Relaxed structures from a DFT study of an O vacancy near the interface of amorphous Al2O3 on β-Ga2O3(-201)

They can include metastable forms and reference structures, such as a clean host or a free molecule. Learned potentials proposed many of the starting structures, and made any amorphous part.

A reaction's end (Al48Ga60H2O161), relaxed in r2SCAN:
271
Lattice="10.5862 0 0 0.3246 10.5813 0 0 0 25.3893" pbc="T T T"
Ga 6.034 8.756 0.116
Al 0.504 9.909 0.056
Ga 3.679 6.704 0.21
Ga 9.78 2.261 0.346
Ga 7.909 0.35 0.357
Ga 1.653 4.245 0.437
O 3.34 4.898 0.834
O 5.449 7.031 0.797
O 7.646 9.248 1.007
O 0.918 2.685 1.075
O 0.381 5.543 1.082
O 4.771 10.004 1.113
O 9.658 0.456 1.219
O 6.608 1.602 1.231
O 3.834 1.945 1.245
O 6.096 4.169 1.232
O 8.373 6.205 1.162
O 2.619 7.714 1.307
O 10.503 8.494 1.319
O 1.881 10.44 1.326
O 8.74 3.467 1.418
Ga 6.417 5.988 2.063
Ga 8.687 8.113 2.137
Ga 2.052 1.634 2.213
Ga 4.278 3.856 2.15
Ga 1.034 7.203 2.249
Ga 3.229 9.307 2.168
Ga 5.032 0.863 2.427
Ga 7.25 2.972 2.542
Ga 9.356 5.013 2.489
Ga 10.859 10.133 2.668
O 7.115 7.459 3.135
O 2.724 3.256 3.17
O 4.903 5.396 3.176
O 3.311 0.431 3.314
O 9.881 6.753 3.269
O 5.479 2.593 3.356
O 7.636 4.71 3.386
O 4.279 8.251 3.444
O 1.489 8.856 3.43
O 0.64 1.112 3.51
O 2.051 6.074 3.457
O 9.26 9.474 3.474
O 6.449 10.332 3.504
O 8.324 1.803 3.593
O 10.494 3.969 3.574
Ga 3.75 6.571 3.994
Ga 5.981 8.612 4.021
Ga 1.626 4.402 4.087
Ga 7.796 0.137 4.154
Ga 10.009 2.297 4.153
Ga 9.746 6.922 5.131
Ga 3.182 0.557 5.163
Ga 5.368 2.683 5.22
Ga 7.555 4.808 5.238
Ga 1.378 8.983 5.268
O 4.885 0.993 5.732
O 9.261 5.246 5.745
O 7.073 3.112 5.756
O 0.838 7.311 5.764
O 3.06 9.47 5.773
O 3.651 6.651 5.894
O 5.859 8.752 5.906
O 7.684 0.292 5.998
O 2.057 1.751 5.979
O 9.866 2.421 6.003
O 4.213 3.881 5.955
O 1.482 4.521 5.951
O 6.397 6.002 5.959
O 8.6 8.088 5.958
O 10.788 10.199 5.99
Ga 0.499 1.166 6.993
Ga 8.105 2.054 7.018
Ga 2.672 3.285 6.987
Ga 10.285 4.174 6.997
Ga 4.844 5.418 6.957
Ga 1.889 6.267 6.978
Ga 7.048 7.524 6.967
Ga 4.091 8.387 6.961
Ga 9.228 9.619 6.989
Ga 6.251 10.513 6.979
O 9.313 0.804 8.011
O 6.545 1.473 8.01
O 0.913 2.927 8.004
O 8.727 3.599 8.019
O 3.101 5.052 7.999
O 0.346 5.685 8.024
O 5.274 7.156 7.986
O 2.522 7.81 7.977
O 7.456 9.258 7.997
O 4.716 9.92 7.994
O 1.536 0.094 8.226
O 3.719 2.22 8.216
O 5.888 4.348 8.215
O 8.078 6.452 8.222
O 10.263 8.553 8.227
Ga 3.235 0.534 8.766
Ga 5.402 2.672 8.793
Ga 7.573 4.788 8.808
Ga 9.772 6.877 8.796
Ga 1.374 8.991 8.78
Ga 9.197 0.923 9.867
Ga 0.789 3.057 9.862
Ga 2.981 5.166 9.866
Ga 5.173 7.268 9.852
Ga 7.349 9.378 9.858
O 0.307 1.37 10.417
O 2.491 3.482 10.411
O 4.674 5.6 10.44
O 6.864 7.699 10.429
O 9.039 9.821 10.423
O 5.861 0.005 10.608
O 3.121 0.653 10.628
O 8.039 2.126 10.633
O 10.214 4.251 10.632
O 4.004 8.454 10.617
O 1.254 9.105 10.64
O 5.296 2.787 10.657
O 7.471 4.905 10.675
O 1.825 6.353 10.662
O 9.666 7.003 10.663
Ga 1.354 0.289 11.634
Ga 6.483 1.538 11.643
Ga 4.642 9.995 11.621
Ga 3.533 2.42 11.663
Ga 8.668 3.667 11.658
Ga 5.701 4.537 11.71
Ga 0.26 5.775 11.682
Ga 7.892 6.64 11.71
Ga 2.456 7.883 11.659
Ga 10.086 8.744 11.668
O 1.989 1.817 12.644
O 10.708 10.291 12.635
O 4.735 1.176 12.709
O 6.931 3.301 12.736
O 4.131 3.963 12.668
O 6.328 6.073 12.707
O 8.531 8.179 12.669
O 2.878 9.616 12.667
O 7.519 0.455 12.836
O 9.714 2.59 12.837
O 9.118 5.417 12.77
O 0.686 7.538 12.783
O 5.682 8.92 12.828
O 1.3 4.688 12.851
O 3.461 6.853 12.945
Ga 9.218 0.908 13.345
Ga 0.824 3.011 13.39
Ga 7.367 9.358 13.408
Ga 2.969 5.157 13.456
Ga 5.16 7.277 13.456
Al 2.797 9.725 14.437
Al 4.674 1.203 14.509
Al 6.887 3.372 14.533
Al 9.139 5.482 14.591
Al 0.569 7.627 14.596
O 4.456 10.146 14.938
O 6.301 1.749 14.998
O 1.301 0.246 15.133
O 8.547 3.862 15.074
O 0.19 5.957 15.109
O 9.093 0.973 15.184
O 0.748 2.925 15.223
O 5.664 4.521 15.203
O 2.172 8.223 15.153
O 3.532 2.304 15.34
O 2.885 5.041 15.265
O 8.016 6.666 15.307
O 5.334 7.365 15.302
O 7.271 9.48 15.251
O 9.993 8.738 15.395
Al 6.434 6.064 15.915
Al 1.868 1.713 15.996
Al 7.314 0.658 16.11
Al 4.07 3.885 16.088
Al 9.643 2.717 16.209
Al 5.57 9.039 16.154
Al 10.511 10.341 16.162
Al 1.357 5.123 16.43
Al 8.468 8.269 16.415
Al 2.352 8.284 16.961
O 5.66 0.107 17.059
O 0.119 1.364 17.12
O 7.977 2.233 17.062
O 10.473 4.157 17.191
O 3.96 9.03 17.248
O 8.733 10.181 17.231
O 1.507 6.752 17.329
O 6.754 8.041 17.32
O 2.648 4.139 17.423
O 6.932 5.21 17.374
O 1.06 9.446 17.425
O 2.628 1.027 17.528
O 5.096 3.476 17.661
O 9.309 7.15 17.695
Al 4.106 0.12 17.905
Al 6.972 3.367 18.08
Al 1.106 0.406 18.256
Al 8.207 5.899 18.345
Al 3.808 4.069 18.717
Al 0.334 7.353 18.669
Al 7.795 0.492 18.816
Al 10.207 4.066 18.922
O 8.455 4.214 18.982
Al 6.626 8.209 19.096
O 6.63 1.876 19.172
O 10.696 5.704 19.564
O 2.133 7.859 19.594
O 4.379 0.406 19.655
O 4.195 5.506 19.66
O 7.455 6.731 19.71
O 4.93 8.296 19.686
O 7.558 9.566 19.681
O 1.188 0.145 19.923
O 9.129 0.632 19.916
O 0.447 2.834 19.871
O 10.337 8.543 19.87
O 3.491 2.903 20.011
Al 3.63 7.126 20.103
Al 5.219 2.021 20.285
Al 1.935 3.038 20.826
Al 1.273 9.05 20.807
Al 9.073 9.481 20.813
Al 4.438 9.668 20.78
Al 10.545 1.221 20.873
O 5.843 3.665 21.017
Al 0.313 5.779 21.318
Al 5.035 5.253 21.35
Al 7.979 6.379 21.378
O 1.662 4.623 21.672
O 2.937 9.392 21.744
O 9.235 5.124 21.834
O 4.111 6.823 21.787
O 8.71 7.883 21.856
O 10.674 10.151 21.865
O 5.394 1.409 21.972
O 1.538 1.795 21.955
O 0.924 7.286 21.981
O 5.58 9.259 22.047
O 6.417 6.173 22.108
O 9.434 2.095 22.322
O 8.213 10.259 22.345
Al 6.528 10.58 22.733
Al 5.589 3.087 22.791
O 4.278 4.37 22.762
Al 5.5 7.608 22.831
H 7.305 1.615 23.007
Al 8.893 3.681 22.963
Al 9.425 0.432 23.164
Al 2.641 4.735 23.179
Al 3.112 9.383 23.54
O 7.189 3.693 23.646
Al 8.639 8.304 23.584
H 7.381 1.432 23.737
Al 1.732 1.698 23.683
Al 0.975 7.351 23.721
O 6.943 7.974 23.976
O 3.039 0.509 24.088
O 2.055 3.383 24.158
O 2.181 6.109 24.211
O 9.861 7.014 24.202
O 4.267 8.125 24.163
O 0.266 0.944 24.336
O 1.562 8.909 24.273
O 5.176 2.45 24.436
O 9.771 4.147 24.433
O 9.536 9.643 24.378
O 6.109 10.488 24.459
Al 4.44 0.956 25.155
Al 6.588 3.06 25.3
Al 9.565 5.679 25.305

A reaction's end (Al48Ga60H2O161), relaxed in r2SCAN:
271
Lattice="10.5862 0 0 0.3246 10.5813 0 0 0 25.3893" pbc="T T T"
Ga 5.977 8.716 0.104
Ga 3.686 6.692 0.227
Ga 7.857 0.193 0.315
Ga 1.645 4.332 0.344
Ga 9.895 2.34 0.507
O 3.354 4.893 0.825
O 5.449 7.01 0.821
O 7.587 9.183 1.02
O 9.563 0.521 1.133
O 6.781 1.64 1.113
O 1.011 2.752 1.089
O 0.4 5.61 1.119
O 6.136 4.15 1.201
O 8.38 6.255 1.202
O 4.74 9.999 1.15
O 3.875 1.936 1.257
O 2.618 7.721 1.304
O 10.492 8.543 1.331
O 1.838 10.467 1.32
O 8.868 3.547 1.538
Ga 4.296 3.854 2.135
Ga 6.445 5.986 2.088
Ga 2.068 1.66 2.242
Ga 8.674 8.107 2.166
Ga 3.192 9.312 2.186
Ga 1.039 7.221 2.254
Ga 4.992 0.844 2.454
Ga 7.299 2.995 2.491
Ga 9.392 5.061 2.551
Ga 10.832 10.156 2.604
O 2.773 3.251 3.206
O 4.916 5.385 3.171
O 7.114 7.466 3.175
O 3.28 0.441 3.333
O 5.52 2.569 3.312
O 9.893 6.794 3.301
O 7.627 4.746 3.393
O 1.486 8.887 3.417
O 9.247 9.518 3.444
O 0.594 1.142 3.453
O 2.071 6.088 3.464
O 4.276 8.259 3.452
O 6.451 10.344 3.488
O 8.321 1.836 3.603
O 10.532 4.004 3.63
Ga 3.77 6.573 3.998
Ga 5.976 8.627 4.029
Ga 1.672 4.413 4.102
Ga 7.793 0.171 4.153
Ga 10.006 2.332 4.163
Ga 3.182 0.57 5.189
Ga 5.376 2.698 5.185
Ga 7.549 4.828 5.242
Ga 9.753 6.936 5.166
Ga 1.374 9.004 5.255
O 4.892 1.009 5.715
O 7.069 3.131 5.755
O 9.258 5.259 5.755
O 0.85 7.331 5.768
O 3.058 9.479 5.775
O 4.222 3.888 5.942
O 3.661 6.66 5.897
O 5.859 8.774 5.91
O 7.681 0.309 5.996
O 2.046 1.769 5.972
O 9.864 2.435 6.011
O 1.498 4.538 5.965
O 6.396 6.022 5.964
O 8.599 8.11 5.961
O 10.785 10.218 5.982
Ga 0.495 1.179 6.999
Ga 8.101 2.072 7.019
Ga 2.678 3.298 6.988
Ga 10.288 4.186 7.004
Ga 4.848 5.427 6.959
Ga 1.898 6.279 6.982
Ga 7.047 7.543 6.975
Ga 4.092 8.398 6.965
Ga 9.229 9.638 6.993
Ga 6.251 10.53 6.98
O 9.311 0.815 8.011
O 6.544 1.486 8.008
O 0.913 2.938 8.007
O 8.726 3.612 8.021
O 3.111 5.06 8.001
O 0.349 5.7 8.022
O 5.278 7.173 7.99
O 2.528 7.819 7.983
O 7.456 9.275 7.998
O 4.713 9.94 7.986
O 1.537 0.104 8.222
O 3.721 2.228 8.209
O 5.891 4.36 8.215
O 8.081 6.465 8.222
O 10.266 8.565 8.223
Ga 3.234 0.546 8.771
Ga 5.402 2.685 8.793
Ga 7.575 4.802 8.811
Ga 9.774 6.89 8.799
Ga 1.377 9.001 8.78
Ga 9.197 0.93 9.869
Ga 0.79 3.063 9.866
Ga 2.984 5.172 9.87
Ga 5.174 7.276 9.856
Ga 7.349 9.386 9.862
O 0.309 1.374 10.414
O 2.494 3.486 10.408
O 4.677 5.607 10.441
O 6.867 7.705 10.428
O 9.041 9.826 10.421
O 5.859 0.013 10.606
O 3.12 0.659 10.628
O 8.037 2.132 10.63
O 10.213 4.258 10.63
O 4.003 8.461 10.616
O 1.254 9.111 10.638
O 5.294 2.793 10.655
O 7.472 4.913 10.675
O 1.825 6.359 10.661
O 9.668 7.011 10.664
Ga 1.353 0.294 11.635
Ga 6.482 1.544 11.643
Ga 4.642 10.001 11.623
Ga 3.532 2.425 11.665
Ga 8.668 3.673 11.658
Ga 5.701 4.543 11.712
Ga 0.261 5.781 11.683
Ga 7.892 6.646 11.713
Ga 2.455 7.888 11.66
Ga 10.085 8.749 11.669
O 1.987 1.822 12.641
O 10.708 10.296 12.632
O 4.732 1.179 12.708
O 6.929 3.304 12.734
O 4.13 3.969 12.667
O 6.327 6.078 12.707
O 8.531 8.185 12.668
O 2.876 9.62 12.667
O 7.518 0.458 12.831
O 9.715 2.592 12.831
O 1.301 4.691 12.847
O 9.118 5.422 12.767
O 0.686 7.541 12.782
O 5.683 8.922 12.824
O 3.461 6.856 12.943
Ga 9.217 0.912 13.344
Ga 0.823 3.014 13.391
Ga 7.366 9.362 13.41
Ga 2.968 5.162 13.457
Ga 5.159 7.282 13.457
Al 2.794 9.723 14.438
Al 4.669 1.2 14.511
Al 6.885 3.371 14.534
Al 9.137 5.484 14.589
Al 0.567 7.626 14.598
O 4.454 10.142 14.935
O 6.297 1.746 14.992
O 1.299 0.245 15.133
O 8.546 3.862 15.064
O 0.188 5.955 15.105
O 9.093 0.969 15.18
O 0.746 2.922 15.22
O 5.661 4.521 15.198
O 2.17 8.221 15.155
O 3.527 2.299 15.34
O 2.882 5.039 15.265
O 8.011 6.666 15.304
O 5.329 7.365 15.302
O 7.267 9.48 15.25
O 9.989 8.735 15.394
Al 6.431 6.064 15.915
Al 1.863 1.711 16.002
Al 7.31 0.658 16.109
Al 4.068 3.881 16.085
Al 9.639 2.716 16.203
Al 5.565 9.038 16.156
Al 10.51 10.338 16.16
Al 1.354 5.118 16.431
Al 8.465 8.265 16.417
O 7.972 2.237 17.04
Al 2.345 8.283 16.965
O 5.651 0.105 17.056
O 0.115 1.362 17.116
O 10.47 4.152 17.184
O 3.954 9.028 17.25
O 8.727 10.179 17.229
O 1.502 6.747 17.327
O 6.749 8.037 17.318
O 2.647 4.129 17.421
O 6.928 5.207 17.37
O 1.056 9.447 17.424
O 2.621 1.024 17.537
O 5.097 3.466 17.648
O 9.304 7.14 17.693
Al 4.101 0.116 17.911
Al 6.971 3.358 18.071
Al 1.093 0.405 18.264
Al 8.206 5.885 18.345
Al 3.812 4.045 18.713
Al 0.327 7.334 18.674
Al 7.792 0.471 18.817
Al 10.203 4.047 18.915
O 8.45 4.197 18.969
Al 6.622 8.192 19.096
O 6.631 1.857 19.151
O 10.693 5.683 19.555
O 2.123 7.841 19.595
O 4.384 0.383 19.666
O 4.189 5.483 19.658
O 7.451 6.715 19.71
O 4.921 8.266 19.682
O 7.55 9.551 19.679
O 0.45 2.809 19.849
O 1.176 0.121 19.928
O 9.128 0.622 19.907
O 10.322 8.523 19.873
O 3.502 2.87 19.998
Al 3.617 7.099 20.102
Al 5.241 1.992 20.284
Al 1.94 3.003 20.798
Al 1.253 9.035 20.806
Al 9.064 9.483 20.819
Al 4.426 9.633 20.773
Al 10.533 1.206 20.887
O 5.84 3.643 20.995
Al 5.038 5.225 21.341
Al 0.304 5.733 21.314
Al 7.984 6.364 21.378
O 1.674 4.591 21.642
O 2.927 9.36 21.742
O 9.225 5.104 21.813
O 4.106 6.793 21.787
O 1.551 1.765 21.929
O 8.676 7.894 21.858
O 10.636 10.129 21.867
O 5.473 1.389 21.979
O 0.915 7.242 21.976
O 5.564 9.227 22.045
O 6.419 6.141 22.111
O 9.47 2.092 22.318
O 8.179 10.316 22.334
Al 5.612 3.045 22.764
O 4.296 4.342 22.758
Al 5.499 7.574 22.823
Al 6.508 10.539 22.758
Al 8.953 3.657 23.024
Al 2.648 4.693 23.147
Al 9.368 0.446 23.174
Al 3.109 9.351 23.535
O 7.212 3.53 23.619
Al 8.634 8.288 23.586
Al 1.71 1.662 23.657
Al 0.966 7.315 23.71
O 6.933 7.958 23.973
O 3.01 0.476 24.084
O 2.061 3.346 24.132
O 2.144 6.038 24.222
O 9.86 7.081 24.227
O 4.256 8.072 24.171
O 0.286 0.864 24.297
H 7.775 0.951 24.304
O 1.573 8.857 24.271
O 5.136 2.408 24.41
O 9.875 4.375 24.358
O 9.523 9.616 24.378
O 5.984 10.41 24.452
H 8.865 2.318 24.766
Al 4.393 0.929 25.145
Al 6.548 3.01 25.253
Al 9.58 5.767 25.34
Al 0.506 9.908 25.38

A reaction's end (Al48Ga60H2O161), relaxed in HSE06:
271
Lattice="10.5862 0 0 0.3246 10.5813 0 0 0 25.3893" pbc="T T T"
Ga 6.035 8.761 0.106
Al 0.504 9.914 0.053
Ga 3.673 6.713 0.207
Ga 7.908 0.356 0.349
Ga 9.783 2.27 0.351
Ga 1.652 4.253 0.429
O 3.337 4.904 0.825
O 5.446 7.037 0.782
O 7.646 9.254 0.992
O 0.923 2.691 1.065
O 0.379 5.546 1.075
O 4.77 10.011 1.11
O 9.658 0.464 1.21
O 6.603 1.603 1.233
O 3.835 1.947 1.245
O 6.098 4.166 1.227
O 8.377 6.205 1.164
O 2.619 7.718 1.313
O 10.501 8.501 1.325
O 1.877 10.443 1.33
O 8.744 3.466 1.425
Ga 6.412 5.996 2.05
Ga 4.275 3.864 2.141
Ga 8.684 8.125 2.133
Ga 2.049 1.642 2.212
Ga 3.229 9.315 2.162
Ga 1.031 7.214 2.253
Ga 5.029 0.871 2.424
Ga 7.246 2.98 2.538
Ga 9.35 5.019 2.487
Ga 10.856 10.141 2.662
O 7.107 7.471 3.118
O 2.719 3.269 3.158
O 4.898 5.408 3.157
O 3.308 0.439 3.314
O 9.879 6.757 3.271
O 5.477 2.599 3.356
O 7.635 4.712 3.387
O 4.276 8.256 3.443
O 1.478 8.865 3.433
O 0.628 1.124 3.498
O 2.05 6.08 3.457
O 9.251 9.491 3.461
O 6.445 10.337 3.503
O 8.318 1.812 3.599
O 10.491 3.975 3.574
Ga 3.748 6.577 3.99
Ga 5.977 8.619 4.015
Ga 1.623 4.409 4.082
Ga 7.79 0.147 4.153
Ga 10.003 2.306 4.152
Ga 9.752 6.917 5.134
Ga 3.187 0.553 5.164
Ga 5.372 2.68 5.22
Ga 7.559 4.804 5.239
Ga 1.38 8.981 5.269
O 4.888 0.992 5.728
O 9.264 5.243 5.742
O 7.074 3.111 5.756
O 0.843 7.309 5.761
O 3.063 9.466 5.768
O 1.488 4.516 5.948
O 3.658 6.647 5.891
O 5.865 8.747 5.902
O 7.686 0.288 5.998
O 2.064 1.742 5.989
O 9.87 2.418 6.003
O 4.222 3.873 5.968
O 6.406 5.992 5.973
O 8.609 8.081 5.967
O 10.794 10.193 6.002
Ga 0.501 1.164 6.994
Ga 8.106 2.054 7.02
Ga 2.674 3.282 6.987
Ga 10.286 4.172 6.998
Ga 4.846 5.416 6.96
Ga 1.891 6.265 6.978
Ga 7.051 7.523 6.967
Ga 4.092 8.385 6.959
Ga 9.229 9.617 6.991
Ga 6.253 10.512 6.979
O 9.311 0.806 8.013
O 6.54 1.477 8.002
O 0.912 2.929 8.006
O 8.723 3.604 8.012
O 3.099 5.054 8.001
O 0.342 5.689 8.014
O 5.272 7.158 7.988
O 2.518 7.814 7.968
O 7.455 9.259 7.998
O 4.712 9.924 7.983
O 1.537 0.092 8.232
O 3.72 2.219 8.222
O 5.889 4.347 8.223
O 8.079 6.452 8.228
O 10.264 8.552 8.232
Ga 3.236 0.534 8.768
Ga 5.402 2.672 8.796
Ga 7.573 4.788 8.809
Ga 9.772 6.877 8.797
Ga 1.374 8.991 8.782
Ga 9.202 0.916 9.87
Ga 0.795 3.049 9.865
Ga 2.987 5.159 9.871
Ga 5.178 7.26 9.855
Ga 7.354 9.37 9.861
O 0.312 1.364 10.415
O 2.496 3.476 10.411
O 4.679 5.593 10.438
O 6.867 7.693 10.428
O 9.043 9.815 10.421
O 3.128 0.642 10.63
O 8.046 2.113 10.646
O 10.224 4.239 10.645
O 4.014 8.44 10.633
O 1.262 9.095 10.642
O 6.195 10.574 10.622
O 5.302 2.776 10.66
O 7.479 4.897 10.677
O 1.836 6.341 10.679
O 9.675 6.994 10.666
Ga 1.357 0.283 11.635
Ga 6.487 1.53 11.649
Ga 4.647 9.988 11.627
Ga 3.537 2.414 11.667
Ga 8.672 3.659 11.662
Ga 5.704 4.532 11.714
Ga 0.264 5.768 11.688
Ga 7.896 6.634 11.714
Ga 2.461 7.876 11.667
Ga 10.089 8.738 11.671
O 1.986 1.816 12.636
O 10.706 10.292 12.626
O 4.735 1.174 12.716
O 6.932 3.299 12.742
O 4.129 3.964 12.66
O 6.327 6.072 12.701
O 8.528 8.18 12.661
O 2.879 9.612 12.671
O 7.521 0.45 12.845
O 9.715 2.583 12.843
O 9.121 5.416 12.774
O 0.685 7.537 12.791
O 5.684 8.916 12.839
O 1.301 4.682 12.861
O 3.465 6.847 12.957
Ga 9.22 0.903 13.349
Ga 0.824 3.004 13.392
Ga 7.368 9.354 13.413
Ga 2.97 5.151 13.459
Ga 5.165 7.273 13.46
Al 2.799 9.719 14.44
Al 4.676 1.197 14.517
Al 6.892 3.366 14.539
Al 9.146 5.478 14.594
Al 0.568 7.626 14.603
O 4.456 10.142 14.942
O 6.303 1.744 15.003
O 1.302 0.235 15.136
O 8.551 3.859 15.075
O 0.194 5.957 15.115
O 9.096 0.965 15.187
O 0.747 2.905 15.221
O 5.669 4.513 15.211
O 2.169 8.222 15.159
O 2.884 5.026 15.266
O 8.023 6.659 15.314
O 5.349 7.36 15.304
O 7.276 9.474 15.255
O 3.535 2.296 15.352
O 9.993 8.735 15.405
Al 6.443 6.056 15.914
Al 1.867 1.7 15.996
Al 7.318 0.654 16.114
Al 4.069 3.88 16.1
Al 9.649 2.711 16.209
Al 5.577 9.034 16.158
Al 10.511 10.338 16.166
Al 1.367 5.126 16.438
Al 8.467 8.267 16.421
Al 2.348 8.287 16.964
O 5.658 0.099 17.057
O 0.119 1.356 17.119
O 7.979 2.236 17.056
O 10.49 4.149 17.191
O 3.959 9.024 17.246
O 8.728 10.185 17.239
O 1.506 6.756 17.334
O 6.76 8.041 17.326
O 2.665 4.157 17.43
O 6.932 5.212 17.375
O 1.059 9.445 17.429
O 2.625 1.017 17.527
O 5.1 3.482 17.67
O 9.308 7.151 17.702
Al 4.104 0.111 17.9
Al 6.976 3.368 18.074
Al 1.105 0.403 18.256
Al 8.203 5.903 18.346
Al 3.817 4.078 18.728
Al 0.332 7.352 18.673
Al 7.791 0.488 18.823
Al 10.208 4.07 18.919
O 8.457 4.218 18.97
Al 6.629 8.209 19.1
O 6.631 1.878 19.168
O 4.376 0.407 19.647
O 10.689 5.706 19.567
O 2.137 7.862 19.597
O 4.194 5.512 19.673
O 7.453 6.729 19.712
O 4.932 8.299 19.687
O 7.56 9.563 19.686
O 1.177 0.151 19.923
O 9.118 0.629 19.928
O 0.438 2.838 19.873
O 10.343 8.546 19.871
O 3.484 2.908 20.011
Al 3.632 7.132 20.112
Al 5.216 2.023 20.28
Al 1.927 3.041 20.823
Al 1.274 9.055 20.802
Al 9.079 9.482 20.815
Al 4.438 9.672 20.776
Al 10.537 1.222 20.877
O 5.833 3.664 21.019
Al 0.304 5.779 21.32
Al 5.032 5.254 21.357
Al 7.977 6.379 21.38
O 1.656 4.625 21.668
O 2.937 9.395 21.738
O 9.228 5.122 21.837
O 4.114 6.826 21.791
O 8.715 7.879 21.847
O 10.669 10.153 21.865
O 5.394 1.406 21.962
O 1.528 1.801 21.953
O 0.922 7.282 21.982
O 5.573 9.266 22.045
O 6.414 6.177 22.107
O 9.424 2.094 22.327
O 8.212 10.237 22.366
Al 6.524 10.579 22.734
Al 5.583 3.083 22.788
O 4.272 4.37 22.762
Al 5.499 7.615 22.826
H 7.319 1.612 22.943
Al 8.883 3.678 22.97
Al 9.426 0.435 23.172
Al 2.635 4.741 23.172
Al 3.112 9.387 23.534
O 7.18 3.685 23.643
Al 8.636 8.328 23.566
H 7.34 1.452 23.68
Al 1.727 1.704 23.68
Al 0.968 7.356 23.718
O 6.941 7.987 23.963
O 3.034 0.513 24.083
O 2.044 3.392 24.149
O 2.178 6.115 24.206
O 9.855 7.021 24.197
O 4.264 8.13 24.157
O 0.266 0.952 24.337
O 1.565 8.911 24.271
O 5.175 2.444 24.432
O 9.753 4.149 24.439
O 9.548 9.643 24.378
O 6.103 10.492 24.456
Al 4.435 0.955 25.155
Al 6.587 3.047 25.297
Al 9.564 5.688 25.303
